Relaxed surfaces of InWO4 (Cmmm)

Miller indices refer to the conventional cell with roughly a = 6.6 Å, b = 6.8 Å, c = 3.2 Å. A slab's termination, or an adsorbate's site, needn't be the most stable one. Unless it was free, the lattice is the bulk crystal's, which may come from another functional.

A (010) slab with H added as an adsorbate (1 H, 6 In, 24 O and 6 W atoms, net moment 7 μB), relaxed in r2SCAN+U with the first 12 atoms held:
37
Lattice="6.4697 0 0 0 6.6411 0 0 0 23.9679" pbc="T T F"
O 6.465 0.001 6.135
O 3.229 6.638 6.135
O 1.61 1.957 7.207
O 4.846 1.955 7.212
O 1.615 4.683 7.212
O 4.849 4.682 7.208
W 1.612 6.64 7.249
W 4.847 6.638 7.249
In 3.23 3.318 7.428
In 6.465 3.318 7.428
O 3.23 0.002 8.571
O 6.465 6.64 8.571
O 3.23 3.327 9.519
O 6.465 3.328 9.52
In 3.229 0.008 10.705
O 1.614 1.436 10.745
O 4.847 1.436 10.746
W 1.614 3.327 10.748
W 4.849 3.328 10.747
O 4.842 5.217 10.748
In 6.464 0.005 10.752
O 1.613 5.217 10.752
O 3.231 3.325 11.959
O 6.465 3.327 11.957
O 3.23 0.007 12.897
O 6.465 0.001 12.939
In 3.229 3.327 14.065
In 6.464 3.329 14.063
W 1.664 0.002 14.17
W 4.792 0.009 14.172
O 1.611 1.979 14.287
O 4.85 1.981 14.294
O 1.61 4.669 14.291
O 4.847 4.673 14.284
O 3.228 6.637 15.345
O 6.464 6.639 15.438
H 6.464 0.017 16.395

A (010) slab with H added as an adsorbate (1 H, 6 In, 24 O and 6 W atoms, net moment 5 μB), relaxed in r2SCAN+U with the first 12 atoms held:
37
Lattice="6.4697 0 0 0 6.6411 0 0 0 23.9679" pbc="T T F"
O 6.465 0.001 6.135
O 3.229 6.638 6.135
O 1.61 1.957 7.207
O 4.846 1.955 7.212
O 1.615 4.683 7.212
O 4.849 4.682 7.208
W 1.612 6.64 7.249
W 4.847 6.638 7.249
In 3.23 3.318 7.428
In 6.465 3.318 7.428
O 3.23 0.002 8.571
O 6.465 6.64 8.571
O 0.002 3.323 9.515
O 3.225 3.321 9.515
In 3.232 0.002 10.713
O 4.843 1.439 10.721
W 1.615 3.322 10.736
W 4.847 3.322 10.733
O 4.841 5.205 10.721
In 6.464 0.001 10.761
O 1.619 1.434 10.755
O 1.618 5.209 10.756
O 6.463 3.321 11.947
O 3.235 3.323 11.965
O 3.285 0.008 12.892
O 6.385 0.002 12.916
In 0 3.327 14.02
In 3.232 3.332 14.057
W 1.633 0.006 14.175
W 4.766 0.012 14.186
O 1.607 1.96 14.283
O 4.85 1.97 14.29
O 1.613 4.697 14.274
O 4.866 4.684 14.291
O 6.41 0.013 15.444
O 3.3 6.618 15.385
H 6.416 0.029 16.402

A (010) slab with H added as an adsorbate (1 H, 6 In, 24 O and 6 W atoms, net moment 7 μB), relaxed in r2SCAN+U with the first 12 atoms held:
37
Lattice="6.4697 0 0 0 6.6411 0 0 0 23.9679" pbc="T T F"
O 6.465 0.001 6.135
O 3.229 6.638 6.135
O 1.61 1.957 7.207
O 4.846 1.955 7.212
O 1.615 4.683 7.212
O 4.849 4.682 7.208
W 1.612 6.64 7.249
W 4.847 6.638 7.249
In 3.23 3.318 7.428
In 6.465 3.318 7.428
O 3.23 0.002 8.571
O 6.465 6.64 8.571
O 3.244 3.362 9.515
O 6.445 3.352 9.514
O 1.62 1.456 10.649
In 0.007 0.026 10.737
In 3.226 0.014 10.738
O 4.848 1.446 10.725
W 1.609 3.332 10.728
W 4.843 3.331 10.736
O 1.609 5.217 10.74
O 4.855 5.221 10.81
O 0.008 3.283 11.953
O 3.207 3.283 11.96
O 3.163 0.108 12.888
O 0.112 0.163 12.888
In 3.226 3.392 14.043
In 6.362 3.382 14.026
W 4.785 0.07 14.131
O 1.555 4.597 14.215
O 4.798 4.73 14.216
W 1.531 6.569 14.343
O 4.796 2.059 14.397
O 1.549 2.068 14.739
O 3.053 6.608 15.344
O 6.435 6.61 15.363
H 1.532 2.061 15.707

A (010) slab with H added as an adsorbate (1 H, 6 In, 24 O and 6 W atoms, net moment 5 μB), relaxed in r2SCAN+U with the first 12 atoms held:
37
Lattice="6.4697 0 0 0 6.6411 0 0 0 23.9679" pbc="T T F"
O 6.465 0.001 6.135
O 3.229 6.638 6.135
O 1.61 1.957 7.207
O 4.846 1.955 7.212
O 1.615 4.683 7.212
O 4.849 4.682 7.208
W 1.612 6.64 7.249
W 4.847 6.638 7.249
In 3.23 3.318 7.428
In 6.465 3.318 7.428
O 3.23 0.002 8.571
O 6.465 6.64 8.571
O 3.228 3.372 9.514
O 6.457 3.367 9.514
In 3.226 0.035 10.739
In 6.461 0.044 10.739
O 1.613 1.473 10.706
O 4.84 1.471 10.697
W 4.843 3.35 10.729
W 1.608 3.356 10.73
O 1.604 5.242 10.751
O 4.846 5.236 10.764
O 3.218 3.32 11.958
O 6.466 3.315 11.956
O 3.262 0.118 12.89
O 6.449 0.184 12.886
In 3.26 3.521 14.023
In 6.428 3.511 14.024
O 1.601 4.723 14.148
W 4.859 0.174 14.172
W 1.623 0.087 14.302
O 4.847 2.145 14.288
O 4.845 4.85 14.263
O 1.61 2.208 14.787
O 6.457 0.088 15.336
O 3.257 0.184 15.339
H 1.64 2.178 15.755

A (010) slab with H added as an adsorbate (1 H, 6 In, 24 O and 6 W atoms, net moment 7 μB), relaxed in r2SCAN+U with the first 12 atoms held:
37
Lattice="6.4697 0 0 0 6.6411 0 0 0 23.9679" pbc="T T F"
O 6.465 0.001 6.135
O 3.229 6.638 6.135
O 1.61 1.957 7.207
O 4.846 1.955 7.212
O 1.615 4.683 7.212
O 4.849 4.682 7.208
W 1.612 6.64 7.249
W 4.847 6.638 7.249
In 3.23 3.318 7.428
In 6.465 3.318 7.428
O 3.23 0.002 8.571
O 6.465 6.64 8.571
O 0.002 3.328 9.517
O 3.223 3.326 9.517
In 3.232 0.005 10.703
O 4.85 1.435 10.719
W 1.611 3.323 10.747
W 4.847 3.322 10.742
O 4.846 5.211 10.736
In 6.462 0.001 10.752
O 1.61 1.433 10.751
O 1.614 5.213 10.766
O 3.238 3.311 11.958
O 6.457 3.317 11.959
O 3.258 0.044 12.871
O 6.412 0.015 12.941
In 3.203 3.326 14.059
In 6.464 3.348 14.06
W 1.584 0.022 14.182
W 4.716 0.011 14.176
O 4.85 1.96 14.297
O 1.603 4.666 14.273
O 4.83 4.703 14.262
O 1.59 2.014 14.366
O 3.213 6.625 15.353
O 6.35 6.603 15.482
H 6.336 0.384 16.342

A (010) slab (6 In, 24 O and 6 W atoms, net moment 6 μB), relaxed in r2SCAN+U with the first 12 atoms held:
36
Lattice="6.4697 0 0 0 6.6411 0 0 0 23.9679" pbc="T T F"
O 6.465 0.001 6.135
O 3.229 6.638 6.135
O 1.61 1.957 7.207
O 4.846 1.955 7.212
O 1.615 4.683 7.212
O 4.849 4.682 7.208
W 1.612 6.64 7.249
W 4.847 6.638 7.249
In 3.23 3.318 7.428
In 6.465 3.318 7.428
O 3.23 0.002 8.571
O 6.465 6.64 8.571
O 3.23 3.322 9.514
O 6.465 3.323 9.514
In 3.231 0.002 10.735
In 6.465 0 10.735
O 1.612 1.436 10.734
O 4.849 1.436 10.733
W 1.613 3.322 10.735
W 4.848 3.321 10.735
O 1.614 5.207 10.737
O 4.847 5.207 10.737
O 3.231 3.319 11.955
O 6.466 3.32 11.955
O 3.232 0.007 12.899
O 6.466 6.638 12.898
In 3.231 3.324 14.041
In 6.466 3.326 14.041
W 1.614 0.006 14.221
W 4.849 0.003 14.22
O 1.613 1.961 14.263
O 4.849 1.96 14.258
O 1.615 4.688 14.255
O 4.849 4.687 14.261
O 6.467 0.006 15.334
O 3.232 6.639 15.334
